Relaxed point defects in Y3ZrO6 (R-3)

Each is one defect in a periodic cell, named by the atoms that it adds and removes. Nearby atoms may have rearranged, and its site needn't be the most stable one. Unless it was free, the lattice is the bulk crystal's, which may come from another functional.

One interstitial O atom (O37Y18Zr6, charge +4), relaxed in r2SCAN:
61
Lattice="4.7381 -8.2066 0 -4.7381 -8.2066 0 0 0 -11.1701" pbc="T T T"
O -1.091 -12.417 -10.371
O 1.822 -11.177 -10.368
O -0.712 -9.275 -10.367
O 3.057 -8.017 -10.064
O -3.71 -6.865 -10.064
O 0.67 -1.581 -10.065
Y 0.859 -7.699 -9.781
Y -2.336 -5.118 -9.78
Y 1.497 -3.643 -9.781
Zr 0.006 -10.958 -9.287
O -1.053 -6.762 -8.764
O 1.642 -5.768 -8.762
O -0.567 -3.932 -8.764
Y -0.819 -14.437 -8.742
Y 3.43 -9.936 -8.743
Y -2.592 -8.504 -8.744
O 0.718 -12.701 -8.231
O -1.858 -10.702 -8.23
O 1.161 -9.472 -8.23
O 0.007 -0.016 -7.943
Zr 0.008 -5.487 -7.455
O -0.793 -14.516 -6.502
O 3.488 -9.873 -6.503
O -2.674 -8.487 -6.503
O 0.616 -7.002 -6.118
O -1.611 -5.257 -6.122
O 1.015 -4.203 -6.115
Y 0.886 -13.113 -6.014
Y -2.299 -10.64 -6.012
Y 1.435 -9.12 -6.012
Zr 0.008 -0.017 -5.875
Y -1.429 -7.338 -5.089
Y 2.33 -5.806 -5.089
Y -0.879 -3.32 -5.088
O -1.019 -12.213 -4.96
O 1.61 -11.22 -4.955
O -0.565 -9.439 -4.959
O 2.885 -7.993 -4.576
O -3.602 -6.73 -4.576
O 0.736 -1.742 -4.577
Zr 0.007 -10.958 -3.657
O -1.109 -6.942 -2.909
O 1.824 -5.724 -2.908
O -0.697 -3.793 -2.907
Y 2.403 -7.908 -2.401
Y -3.29 -6.354 -2.401
Y 0.904 -2.198 -2.403
O 0.638 -12.462 -2.323
O -1.613 -10.753 -2.329
O 0.992 -9.66 -2.32
Zr 0.006 -5.487 -1.825
O -0.615 -14.928 -1.466
O 3.755 -9.51 -1.469
O -3.121 -8.435 -1.461
Y -1.436 -12.847 -1.353
Y 2.364 -11.263 -1.351
Y -0.91 -8.766 -1.351
O 0.683 -7.192 -0.782
O -1.808 -5.222 -0.781
O 1.144 -4.052 -0.779
Zr 0.005 -0.016 -0.09

One interstitial O atom (O37Y18Zr6, charge -2), loosely relaxed in r2SCAN:
61
Lattice="4.7381 -8.2066 0 -4.7381 -8.2066 0 0 0 -11.1701" pbc="T T T"
O -1.263 -12.621 -10.183
O 2.095 -11.142 -10.191
O -0.811 -9.081 -10.232
O -3.6 -6.951 -10.159
O 3.068 -7.891 -10.128
O 0.544 -1.635 -10.114
Y 0.81 -7.497 -9.853
Y -2.142 -5.176 -9.857
Y 1.331 -3.783 -9.848
Zr 0.001 -10.951 -9.374
Y -0.804 -14.431 -8.766
Y 3.395 -9.913 -8.756
Y -2.605 -8.527 -8.77
O -1.093 -6.777 -8.553
O 1.66 -5.805 -8.532
O -0.561 -3.895 -8.533
O 0.864 -12.951 -8.428
O -2.084 -10.686 -8.398
O 1.253 -9.212 -8.378
O -4.729 -8.213 -7.959
Zr -0.002 -5.497 -7.344
O -0.763 -14.469 -6.517
O 3.449 -9.863 -6.509
O -2.654 -8.525 -6.518
Y 0.857 -12.917 -6.247
Y -2.135 -10.705 -6.203
Y 1.317 -9.227 -6.189
O 0.584 -7.018 -5.988
O -1.624 -5.229 -6.002
O 1.047 -4.21 -6.012
Zr -4.722 -8.216 -5.87
O -0.613 -9.428 -4.95
Y -1.461 -7.356 -5.015
Y 2.35 -5.82 -5.025
Y -0.874 -3.295 -5.023
O -1.019 -12.264 -4.938
O 1.664 -11.185 -4.915
O 2.948 -7.97 -4.577
O 0.698 -1.705 -4.578
O -3.623 -6.833 -4.544
Zr 0.014 -10.976 -3.714
O 1.835 -5.738 -2.871
O -0.686 -3.783 -2.869
O -1.126 -6.972 -2.848
O 0.649 -12.504 -2.481
O -1.637 -10.744 -2.469
O 1.009 -9.635 -2.468
Y 2.402 -7.876 -2.416
Y -3.264 -6.374 -2.401
Y 0.885 -2.219 -2.419
Zr 0.018 -5.482 -1.582
O -0.578 -14.891 -1.454
O 3.701 -9.496 -1.473
O -3.114 -8.501 -1.461
Y -0.86 -8.945 -1.278
Y -1.27 -12.697 -1.216
Y 2.157 -11.208 -1.234
O 0.757 -7.381 -0.9
O -2.001 -5.172 -0.904
O 1.286 -3.887 -0.9
Zr -0.001 -0.029 -0.114

One interstitial O atom (O37Y18Zr6, charge -4), loosely relaxed in r2SCAN:
61
Lattice="4.7381 -8.2066 0 -4.7381 -8.2066 0 0 0 -11.1701" pbc="T T T"
O -1.36 -12.826 -10.189
O 2.307 -11.201 -10.179
O -0.932 -8.86 -10.187
O 3.078 -7.921 -10.091
O -3.64 -6.924 -10.091
O 0.578 -1.612 -10.087
Zr 0.017 -10.969 -9.85
Y 0.813 -7.587 -9.863
Y -2.204 -5.144 -9.87
Y 1.412 -3.743 -9.862
Y -0.777 -14.398 -8.76
Y 3.377 -9.911 -8.75
Y -2.583 -8.563 -8.761
O -1.157 -6.751 -8.431
O 1.679 -5.87 -8.437
O -0.499 -3.847 -8.43
O 0.828 -12.845 -8.237
O -2.071 -10.73 -8.227
O 1.245 -9.283 -8.223
O 0.005 -0.013 -7.943
Zr 0.011 -5.487 -7.377
O -0.787 -14.541 -6.472
O 3.511 -9.849 -6.466
O -2.706 -8.482 -6.473
Y 0.922 -13.14 -6.096
Y -2.345 -10.658 -6.088
Y 1.443 -9.07 -6.082
Zr -4.73 -8.218 -5.881
O 0.625 -6.975 -5.911
O -1.594 -5.274 -5.923
O 0.989 -4.21 -5.906
O -0.996 -12.212 -5.187
O 1.597 -11.202 -5.18
O -0.575 -9.459 -5.187
Y -1.423 -7.364 -5.017
Y 2.349 -5.787 -5.006
Y -0.906 -3.312 -5.008
O 2.939 -7.976 -4.559
O -3.616 -6.781 -4.569
O 0.7 -1.704 -4.566
Zr 0.006 -10.959 -3.795
O -1.132 -6.961 -2.918
O 1.865 -5.732 -2.898
O -0.699 -3.763 -2.903
O 0.663 -12.513 -2.662
O -1.669 -10.746 -2.668
O 1.025 -9.614 -2.665
Y -3.244 -6.379 -2.361
Y 0.868 -2.227 -2.362
Y 2.393 -7.858 -2.349
Zr 0.007 -5.476 -1.57
O -0.555 -14.897 -1.454
O 3.699 -9.483 -1.45
O -3.119 -8.496 -1.453
Y -1.229 -12.626 -1.209
Y 2.063 -11.19 -1.209
Y -0.816 -9.063 -1.212
O 0.722 -7.335 -0.925
O -1.969 -5.213 -0.936
O 1.258 -3.923 -0.937
Zr 0.006 -0.02 -0.088

Y in place of one Zr atom (O36Y19Zr5, charge +1), loosely relaxed in r2SCAN:
60
Lattice="4.7381 -8.2066 0 -4.7381 -8.2066 0 0 0 -11.1701" pbc="T T T"
Zr 0.001 -0.001 -11.131
O -1.217 -12.568 -10.257
O 2.007 -11.187 -10.26
O -0.787 -9.075 -10.257
O 3.131 -7.98 -9.801
Y 0.898 -7.644 -9.797
O -3.739 -6.931 -9.793
Y -2.333 -5.161 -9.797
Y 1.435 -3.609 -9.798
O 0.604 -1.505 -9.794
Zr -0.004 -10.944 -9.575
Y -0.901 -14.229 -8.792
Y 3.289 -10.081 -8.794
Y -2.39 -8.523 -8.797
O -1.007 -6.728 -8.848
O 1.595 -5.716 -8.837
O -0.586 -3.969 -8.845
O 0.738 -12.697 -8.305
O -1.886 -10.706 -8.311
O 1.148 -9.43 -8.303
Zr 0 -5.471 -7.486
O -0.793 -14.604 -6.643
O 3.57 -9.793 -6.647
O -2.777 -8.427 -6.649
O 0.648 -7.007 -6.263
O -1.655 -5.266 -6.266
O 1.006 -4.142 -6.264
Y 0.862 -13.135 -6.103
Y -2.329 -10.589 -6.102
Y 1.471 -9.099 -6.102
Y -4.737 -8.207 -5.534
O -1.045 -12.206 -5.11
O 1.618 -11.217 -5.109
O -0.568 -9.404 -5.111
Y -1.324 -7.219 -4.992
Y 2.179 -5.744 -4.994
Y -0.851 -3.452 -4.993
O 2.741 -7.924 -4.477
O -3.492 -6.618 -4.477
O 0.757 -1.876 -4.481
Zr 0.001 -10.942 -3.781
O -1.183 -7.118 -2.777
O 2.018 -5.672 -2.774
O -0.837 -3.623 -2.775
O 0.627 -12.482 -2.523
O -1.647 -10.714 -2.536
O 1.021 -9.631 -2.521
Y 2.401 -7.86 -2.289
Y -3.27 -6.355 -2.289
Y 0.873 -2.196 -2.294
Zr 0.002 -5.471 -2.118
O -0.55 -14.871 -1.261
Y -1.34 -12.671 -1.287
Y 2.171 -11.237 -1.291
O 3.681 -9.458 -1.261
Y -0.831 -8.919 -1.285
O -3.123 -8.503 -1.254
O 0.753 -7.266 -0.821
O -1.928 -5.227 -0.821
O 1.178 -3.921 -0.82

Y in place of one Zr atom (O36Y19Zr5, charge +3), loosely relaxed in r2SCAN:
60
Lattice="4.7381 -8.2066 0 -4.7381 -8.2066 0 0 0 -11.1701" pbc="T T T"
Zr 4.737 -8.206 -11.122
O -1.111 -12.402 -10.377
O 1.819 -11.172 -10.375
O -0.711 -9.25 -10.373
Y 0.901 -7.655 -9.86
Y -2.343 -5.158 -9.859
Y 1.44 -3.599 -9.859
O 3.122 -8.001 -9.788
O -3.754 -6.911 -9.782
O 0.628 -1.501 -9.785
Zr -0.001 -10.943 -9.293
O -0.989 -6.756 -8.938
O 1.607 -5.684 -8.932
O -0.62 -3.973 -8.936
Y -0.918 -14.208 -8.802
Y 3.284 -10.103 -8.802
Y -2.37 -8.518 -8.802
O 0.707 -12.634 -8.256
O -1.819 -10.712 -8.255
O 1.109 -9.489 -8.252
Zr -0.001 -5.471 -7.545
O -0.798 -14.589 -6.665
O 3.558 -9.804 -6.667
O -2.762 -8.429 -6.667
O 0.638 -7.02 -6.336
O -1.663 -5.25 -6.344
O 1.021 -4.146 -6.336
Y 0.851 -13.138 -6.052
Y -2.331 -10.578 -6.05
Y 1.479 -9.107 -6.049
Y -0.001 -0.001 -5.573
O -1.059 -12.205 -5.012
O 1.624 -11.231 -5.01
O -0.562 -9.394 -5.012
Y -1.336 -7.196 -5.049
Y 2.161 -5.763 -5.047
Y -0.826 -3.458 -5.045
O 2.73 -7.948 -4.495
O -3.51 -6.596 -4.497
O 0.781 -1.87 -4.496
Zr 0.002 -10.943 -3.72
O -1.208 -7.089 -2.825
O 2.005 -5.71 -2.822
O -0.798 -3.61 -2.822
O 0.596 -12.453 -2.367
O -1.609 -10.703 -2.373
O 1.009 -9.669 -2.366
Y 2.407 -7.891 -2.31
Y -3.302 -6.345 -2.312
Y 0.894 -2.173 -2.311
Zr -0.001 -5.469 -2.174
Y -1.448 -12.79 -1.378
Y 2.325 -11.269 -1.378
Y -0.88 -8.767 -1.376
O -0.586 -14.9 -1.269
O 3.722 -9.471 -1.267
O -3.132 -8.452 -1.261
O 0.745 -7.227 -0.858
O -1.892 -5.241 -0.861
O 1.145 -3.947 -0.859

Y in place of one Zr atom (O36Y19Zr5, charge -1), relaxed in r2SCAN:
60
Lattice="4.7381 -8.2066 0 -4.7381 -8.2066 0 0 0 -11.1701" pbc="T T T"
O -1.116 -12.446 -10.311
O 1.862 -11.159 -10.31
O -0.745 -9.224 -10.309
O 3.067 -7.986 -10.07
O -3.715 -6.876 -10.06
O 0.641 -1.554 -10.056
Y 0.853 -7.675 -9.848
Y -2.338 -5.109 -9.847
Y 1.485 -3.63 -9.845
Zr 0.002 -10.943 -9.009
O -1.052 -6.728 -8.893
O 1.613 -5.755 -8.89
O -0.561 -3.935 -8.896
Y -0.857 -14.41 -8.735
Y 3.424 -9.953 -8.736
Y -2.572 -8.467 -8.737
O 0.772 -12.838 -8.345
O -2.02 -10.663 -8.343
O 1.252 -9.326 -8.342
Zr -0.001 -5.469 -7.525
O 3.436 -9.981 -6.554
O -2.558 -8.453 -6.55
O -0.88 -14.396 -6.548
O 0.584 -7.053 -6.325
O -1.663 -5.185 -6.328
O 1.079 -4.172 -6.325
Y 0.798 -12.956 -6.107
Y -2.143 -10.623 -6.104
Y 1.354 -9.244 -6.105
Y 0 -16.41 -5.782
Y -1.36 -7.181 -5.029
Y 2.161 -5.793 -5.029
Y -0.801 -3.44 -5.024
O -1.095 -12.22 -4.772
O 1.66 -11.257 -4.766
O -0.553 -9.353 -4.774
O 2.7 -7.973 -4.527
O -3.517 -6.56 -4.526
O 0.82 -1.881 -4.529
Zr 0.002 -10.942 -3.611
O -1.213 -7.08 -2.8
O 1.997 -5.717 -2.799
O -0.781 -3.616 -2.797
Y 2.381 -7.908 -2.365
Y -3.301 -6.317 -2.364
Y 0.923 -2.19 -2.365
O 0.611 -12.435 -2.215
O -1.597 -10.725 -2.22
O 0.989 -9.668 -2.212
Zr 0 -5.473 -2.15
O -0.594 -14.919 -1.429
O 3.744 -9.469 -1.433
O -3.145 -8.441 -1.421
Y -1.433 -12.824 -1.291
Y 2.348 -11.244 -1.292
Y -0.913 -8.763 -1.29
O 0.71 -7.207 -0.859
O -1.857 -5.221 -0.86
O 1.148 -3.99 -0.855
Zr -0.001 -0.001 -0.062

Y in place of one Zr atom (O36Y19Zr5, charge -3), loosely relaxed in r2SCAN:
60
Lattice="4.7381 -8.2066 0 -4.7381 -8.2066 0 0 0 -11.1701" pbc="T T T"
O -1.231 -12.664 -10.224
O 2.046 -11.172 -10.246
O -0.81 -9.005 -10.208
O 3.067 -7.884 -10.114
O -3.629 -6.916 -10.115
O 0.552 -1.608 -10.119
Y -2.141 -5.156 -9.85
Y 1.344 -3.774 -9.855
Y 0.81 -7.473 -9.845
Zr 0.005 -10.939 -9.347
Y -0.801 -14.397 -8.754
Y 3.395 -9.909 -8.762
Y -2.589 -8.506 -8.762
O -1.093 -6.734 -8.558
O 1.65 -5.777 -8.551
O -0.555 -3.886 -8.576
O 0.868 -12.858 -8.416
O -2.093 -10.707 -8.446
O 1.243 -9.268 -8.408
Zr -0.002 -5.464 -7.35
O -0.806 -14.391 -6.562
O 3.395 -9.936 -6.569
O -2.581 -8.521 -6.573
Y 0.839 -12.901 -6.213
Y -2.108 -10.696 -6.234
Y 1.291 -9.228 -6.205
O 0.564 -7.007 -6.03
O -1.616 -5.189 -6.021
O 1.055 -4.203 -6.028
Y 0.001 -0.007 -5.813
Y -1.465 -7.318 -5.036
Y 2.326 -5.817 -5.039
Y -0.866 -3.285 -5.026
O -1.033 -12.264 -4.893
O 1.658 -11.178 -4.888
O -0.613 -9.389 -4.906
O 2.784 -7.963 -4.551
O -3.554 -6.66 -4.541
O 0.748 -1.804 -4.535
Zr -0.01 -10.941 -3.714
O -1.109 -6.934 -2.866
O 1.827 -5.704 -2.863
O -0.738 -3.761 -2.842
O -1.652 -10.724 -2.474
O 0.637 -12.47 -2.449
O 1.003 -9.633 -2.442
Y 2.375 -7.853 -2.409
Y -3.25 -6.345 -2.405
Y 0.873 -2.216 -2.402
Zr 0.004 -5.477 -1.592
O -0.576 -14.881 -1.461
O 3.69 -9.471 -1.456
O -3.112 -8.48 -1.442
Y 2.171 -11.2 -1.276
Y -1.3 -12.678 -1.241
Y -0.861 -8.969 -1.226
O 0.751 -7.373 -0.888
O -2.011 -5.175 -0.89
O 1.268 -3.877 -0.894
Zr 4.735 -8.202 -0.099

Y in place of one O atom (O35Y19Zr6, charge +1), loosely relaxed in r2SCAN:
60
Lattice="4.7381 -8.2066 0 -4.7381 -8.2066 0 0 0 -11.1701" pbc="T T T"
Zr 0.032 -0.1 -11.039
O -1.139 -12.192 -10.44
O 2.078 -11.288 -10.264
O -0.946 -9.015 -10.29
Y 0.903 -7.655 -9.994
Y -2.192 -5.199 -9.877
O -3.607 -6.928 -9.834
Y 1.493 -3.547 -9.771
O 3.211 -8.011 -9.554
O 0.607 -1.52 -9.628
Zr 0.111 -10.732 -9.543
Y -0.699 -14.006 -9.27
O -0.895 -6.768 -8.87
O 1.769 -5.762 -8.822
O -0.501 -4.03 -8.842
Y 3.307 -10.235 -8.725
Y -2.397 -8.458 -8.673
O 0.785 -12.617 -8.395
O -1.82 -10.635 -8.272
O 1.183 -9.367 -8.314
Zr 0.064 -5.537 -7.505
Y 2.669 -7.568 -7.316
O 3.516 -9.606 -6.571
O -2.85 -8.422 -6.477
O -1.659 -5.344 -6.373
O 0.986 -4.169 -6.289
Y 0.843 -13.205 -6.248
O 0.704 -7.084 -6.208
Y -2.35 -10.604 -6.118
Y 1.39 -9.274 -5.5
O -1.089 -12.27 -5.124
O 1.608 -11.481 -5.069
Zr -4.611 -8.239 -5.113
O -0.78 -9.465 -4.987
Y -1.346 -7.23 -5.018
Y -0.877 -3.552 -5.002
Y 2.047 -5.6 -4.869
O 2.862 -7.737 -4.674
O -3.543 -6.54 -4.558
O 0.744 -2.01 -4.595
Zr -0.052 -11.068 -3.777
O 1.159 -9.581 -2.867
O -1.276 -7.076 -2.809
O -0.853 -3.57 -2.8
O 2.008 -5.707 -2.727
O 0.54 -12.51 -2.358
O -1.666 -10.695 -2.442
Y 0.804 -2.042 -2.383
Y 2.56 -7.88 -2.331
Y -3.398 -6.462 -2.302
Zr -0.068 -5.443 -2.082
Y -1.492 -12.693 -1.365
Y 2.179 -11.201 -1.298
Y -0.809 -8.862 -1.35
O 3.669 -9.491 -1.12
O -3.104 -8.501 -1.114
O -0.665 -14.83 -0.913
O 0.732 -7.205 -0.919
O -1.906 -5.225 -0.876
O 1.089 -3.938 -0.776

Y in place of one O atom (O35Y19Zr6, charge +3), loosely relaxed in r2SCAN:
60
Lattice="4.7381 -8.2066 0 -4.7381 -8.2066 0 0 0 -11.1701" pbc="T T T"
Zr 0.049 -0.118 -11.035
O -1.12 -12.111 -10.46
O -0.621 -9.194 -10.405
O 1.87 -11.134 -10.35
Y 0.923 -7.629 -9.989
Y -2.235 -5.159 -9.895
O -3.58 -6.941 -9.819
Y 1.481 -3.559 -9.805
O 3.188 -8.027 -9.575
O 0.651 -1.514 -9.606
Y -0.704 -14.017 -9.373
Zr 0.053 -10.807 -9.258
O -0.888 -6.77 -8.953
O 1.767 -5.721 -8.876
O -0.562 -4.011 -8.913
Y 3.31 -10.21 -8.741
Y -2.366 -8.446 -8.664
O 0.742 -12.607 -8.363
O -1.758 -10.623 -8.211
O 1.173 -9.396 -8.154
Zr 0.049 -5.509 -7.536
Y 2.712 -7.485 -7.362
O 3.549 -9.574 -6.619
O -2.829 -8.416 -6.51
O -1.676 -5.316 -6.406
O 0.688 -7.068 -6.274
O 0.988 -4.159 -6.324
Y 0.819 -13.216 -6.195
Y -2.362 -10.584 -6.049
Y 1.36 -9.276 -5.742
O -1.094 -12.251 -5.056
Zr -4.658 -8.227 -5.12
Y -1.353 -7.211 -5.051
O 1.605 -11.424 -5.009
Y -0.87 -3.539 -5.033
O -0.728 -9.441 -4.911
Y 2.053 -5.625 -4.885
O 2.777 -7.835 -4.654
O -3.552 -6.555 -4.555
O 0.73 -1.983 -4.587
Zr -0.043 -11.059 -3.722
O -1.284 -7.057 -2.825
O -0.825 -3.587 -2.822
O 2.015 -5.751 -2.745
O 1.071 -9.67 -2.515
O -1.66 -10.701 -2.395
Y 0.814 -2.045 -2.383
O 0.531 -12.508 -2.313
Y 2.569 -7.912 -2.339
Y -3.425 -6.463 -2.309
Zr -0.036 -5.459 -2.102
Y -1.521 -12.737 -1.368
Y 2.293 -11.291 -1.38
Y -0.87 -8.776 -1.442
O 3.684 -9.516 -1.108
O -3.092 -8.483 -1.117
O -0.681 -14.837 -0.857
O 0.747 -7.236 -0.922
O -1.882 -5.237 -0.869
O 1.076 -3.971 -0.789

Y in place of one O atom (O35Y19Zr6, charge +5, atomic moments summing to 1.5 μB), loosely relaxed in r2SCAN:
60
Lattice="4.7381 -8.2066 0 -4.7381 -8.2066 0 0 0 -11.1701" pbc="T T T"
Zr 0.048 -0.099 -11.065
O -1.118 -12.153 -10.453
O 1.884 -11.143 -10.351
O -0.64 -9.18 -10.39
Y 0.907 -7.615 -9.97
Y -2.231 -5.162 -9.885
O -3.606 -6.926 -9.831
Y 1.479 -3.549 -9.802
O 3.19 -8.013 -9.582
O 0.648 -1.508 -9.636
Y -0.701 -14.001 -9.342
Zr 0.051 -10.808 -9.286
O -0.907 -6.765 -8.911
O -0.547 -4.011 -8.889
Y 3.319 -10.21 -8.774
O 1.764 -5.74 -8.811
Y -2.378 -8.451 -8.678
O 0.76 -12.603 -8.343
O -1.762 -10.631 -8.228
O 1.173 -9.394 -8.167
Zr 0.03 -5.489 -7.524
Y 2.749 -7.489 -7.382
O 3.53 -9.653 -6.605
O -2.812 -8.42 -6.499
O 0.697 -7.045 -6.273
O -1.637 -5.29 -6.309
O 0.984 -4.171 -6.258
Y 0.815 -13.194 -6.164
Y -2.339 -10.594 -6.061
Y 1.337 -9.295 -5.841
Zr -4.683 -8.216 -5.118
Y -1.398 -7.259 -5.082
Y -0.891 -3.433 -5.087
O -1.072 -12.247 -5.04
O 1.578 -11.346 -5.002
O -0.668 -9.449 -4.93
Y 2.123 -5.634 -4.916
O 2.764 -7.872 -4.675
O -3.557 -6.563 -4.561
O 0.748 -1.954 -4.598
Zr -0.061 -11.059 -3.664
O -1.245 -7.028 -2.866
O -0.798 -3.642 -2.87
O 1.966 -5.75 -2.776
O 1.046 -9.681 -2.464
O -1.667 -10.71 -2.384
Y 0.817 -2.062 -2.393
O 0.535 -12.513 -2.312
Y 2.54 -7.924 -2.347
Y -3.41 -6.455 -2.319
Zr -0.037 -5.459 -2.007
Y -1.533 -12.766 -1.368
Y 2.311 -11.29 -1.38
Y -0.878 -8.765 -1.424
O 3.694 -9.519 -1.137
O -3.099 -8.475 -1.149
O -0.686 -14.851 -0.93
O 0.732 -7.211 -0.901
O -1.861 -5.246 -0.856
O 1.062 -4.003 -0.772

Y in place of one O atom (O35Y19Zr6, charge -1), relaxed in r2SCAN:
60
Lattice="4.7381 -8.2066 0 -4.7381 -8.2066 0 0 0 -11.1701" pbc="T T T"
Zr 0.007 -0.086 -11.046
O -1.151 -12.226 -10.403
O 2.083 -11.276 -10.294
O -0.953 -9.005 -10.304
Y 0.908 -7.63 -9.978
Y -2.198 -5.186 -9.89
O -3.619 -6.911 -9.844
Y 1.475 -3.549 -9.765
Zr 0.105 -10.727 -9.586
O 0.593 -1.509 -9.618
O 3.22 -7.977 -9.541
Y -0.697 -14.003 -9.197
O -0.912 -6.759 -8.892
O 1.743 -5.739 -8.854
O -0.522 -4.027 -8.853
Y 3.282 -10.219 -8.727
Y -2.41 -8.451 -8.675
O 0.816 -12.595 -8.391
O 1.184 -9.346 -8.423
O -1.817 -10.628 -8.305
Zr 0.047 -5.543 -7.496
Y 2.697 -7.578 -7.229
O 3.468 -9.651 -6.571
O -2.794 -8.46 -6.485
O -1.659 -5.336 -6.369
O 0.968 -4.138 -6.342
Y 0.851 -13.218 -6.226
O 0.681 -7.108 -6.249
Y -2.279 -10.62 -6.138
Y 1.48 -9.231 -5.264
O -1.082 -12.297 -5.135
Zr -4.589 -8.304 -5.11
O 1.582 -11.49 -5.024
O -0.733 -9.484 -4.963
Y -1.308 -7.243 -4.988
Y -0.887 -3.441 -5.001
O 2.952 -7.502 -4.882
Y 1.954 -5.551 -4.848
O -3.533 -6.561 -4.576
O 0.884 -2.108 -4.608
Zr -0.081 -11.098 -3.754
O 1.12 -9.607 -2.818
O -1.338 -7.096 -2.773
O -0.821 -3.622 -2.787
O 2.025 -5.666 -2.695
O 0.535 -12.539 -2.353
O -1.693 -10.712 -2.427
Y 2.613 -7.888 -2.438
Y 0.754 -2.026 -2.409
Y -3.422 -6.48 -2.321
Zr -0.06 -5.498 -2.097
Y -1.498 -12.686 -1.335
Y 2.177 -11.204 -1.329
Y -0.815 -8.878 -1.349
O 3.641 -9.496 -1.084
O -3.125 -8.526 -1.101
O -0.662 -14.842 -0.95
O 0.718 -7.224 -0.922
O -1.927 -5.234 -0.874
O 1.086 -3.949 -0.734

Y in place of one O atom (O35Y19Zr6, charge -3), loosely relaxed in r2SCAN:
60
Lattice="4.7381 -8.2066 0 -4.7381 -8.2066 0 0 0 -11.1701" pbc="T T T"
Zr 0.031 -0.131 -11.106
O -1.041 -9.09 -10.355
O -1.376 -12.148 -10.307
O 2.316 -11.155 -10.279
O -3.544 -6.977 -10.053
Y 0.772 -7.684 -9.937
Y -2.223 -5.122 -9.857
Zr 0.165 -10.829 -9.752
O 3.162 -7.991 -9.797
Y 1.375 -3.555 -9.726
O 0.555 -1.514 -9.702
Y -0.631 -14.022 -9.387
O 1.688 -5.722 -9.02
O -0.972 -6.78 -8.813
Y 3.304 -10.142 -8.674
Y -2.487 -8.449 -8.651
O -0.569 -3.987 -8.648
O 1.161 -9.385 -8.488
O 0.787 -12.576 -8.39
O -2.032 -10.618 -8.186
Y 2.552 -7.536 -7.54
Zr 0.194 -5.59 -7.46
O 3.411 -9.641 -6.451
O -2.733 -8.459 -6.454
Y 0.864 -13.199 -6.255
O -1.62 -5.369 -6.268
O 0.992 -4.166 -6.169
O 0.769 -7.219 -6.135
Y -2.342 -10.606 -6.046
Zr 0.018 -16.308 -5.562
Y 1.582 -9.1 -5.165
O -1.054 -12.297 -5.144
O 1.616 -11.387 -5.088
Y -0.855 -3.524 -5.058
O -0.675 -9.472 -4.969
Y -1.314 -7.246 -4.996
Y 2.167 -5.747 -4.857
O -3.568 -6.604 -4.5
O 0.711 -1.905 -4.529
O 3.22 -7.906 -4.066
Zr -0.054 -11.105 -3.803
O -0.874 -3.651 -2.866
O 1.111 -9.605 -2.783
O -1.327 -7.087 -2.79
O 2.084 -5.589 -2.639
O 0.617 -12.537 -2.503
O -1.659 -10.729 -2.471
Y 0.808 -2.214 -2.357
Y -3.338 -6.377 -2.228
Y 2.406 -7.804 -2.083
Zr -0.012 -5.475 -2.127
Y -0.839 -8.904 -1.375
O -3.177 -8.538 -1.361
Y 2.121 -11.22 -1.283
O 3.703 -9.505 -1.299
Y -1.324 -12.615 -1.247
O -0.635 -14.834 -1.006
O 0.597 -7.151 -0.894
O -1.858 -5.22 -0.884
O 1.071 -3.874 -0.804

Y in place of one O atom (O35Y19Zr6, charge +4, atomic moments summing to 2.3 μB), loosely relaxed in r2SCAN:
60
Lattice="4.7381 -8.2066 0 -4.7381 -8.2066 0 0 0 -11.1701" pbc="T T T"
Zr 0.025 -0.073 -11.059
O -1.106 -12.173 -10.439
O 1.883 -11.128 -10.359
O -0.638 -9.174 -10.391
Y 0.918 -7.6 -9.953
Y -2.242 -5.148 -9.881
O -3.629 -6.898 -9.834
Y 1.473 -3.547 -9.804
O 3.186 -7.988 -9.583
O 0.646 -1.496 -9.635
Zr 0.055 -10.8 -9.293
Y -0.716 -13.99 -9.229
O -0.924 -6.757 -8.92
O 1.731 -5.709 -8.866
O -0.561 -3.999 -8.886
Y 3.315 -10.185 -8.756
Y -2.391 -8.442 -8.685
O 0.784 -12.57 -8.324
O -1.764 -10.63 -8.246
O 1.171 -9.406 -8.153
Zr 0.037 -5.498 -7.524
Y 2.754 -7.498 -7.323
O 3.538 -9.701 -6.56
O -2.788 -8.447 -6.507
O 0.616 -7.075 -6.267
O -1.636 -5.281 -6.305
O 0.966 -4.153 -6.275
Y 0.824 -13.195 -6.152
Y -2.319 -10.611 -6.074
Y 1.332 -9.298 -5.824
Zr -4.651 -8.264 -5.166
Y -1.395 -7.263 -5.09
Y -0.89 -3.414 -5.091
O -1.072 -12.253 -5.026
O 1.573 -11.352 -4.985
O -0.674 -9.462 -4.917
Y 2.09 -5.616 -4.94
O 2.755 -7.8 -4.763
O -3.554 -6.581 -4.579
O 0.807 -1.989 -4.596
Zr -0.065 -11.063 -3.654
O -1.249 -7.034 -2.866
O -0.789 -3.643 -2.868
O 1.969 -5.764 -2.776
O 1.055 -9.679 -2.476
O -1.657 -10.717 -2.355
Y 2.591 -7.937 -2.42
Y 0.807 -2.05 -2.392
O 0.539 -12.517 -2.307
Y -3.42 -6.471 -2.336
Zr -0.027 -5.472 -2.01
Y -1.53 -12.79 -1.355
Y 2.322 -11.289 -1.388
Y -0.871 -8.758 -1.419
O 3.694 -9.529 -1.105
O -3.097 -8.472 -1.133
O -0.672 -14.874 -1.011
O 0.721 -7.206 -0.889
O -1.858 -5.241 -0.854
O 1.068 -4.017 -0.767
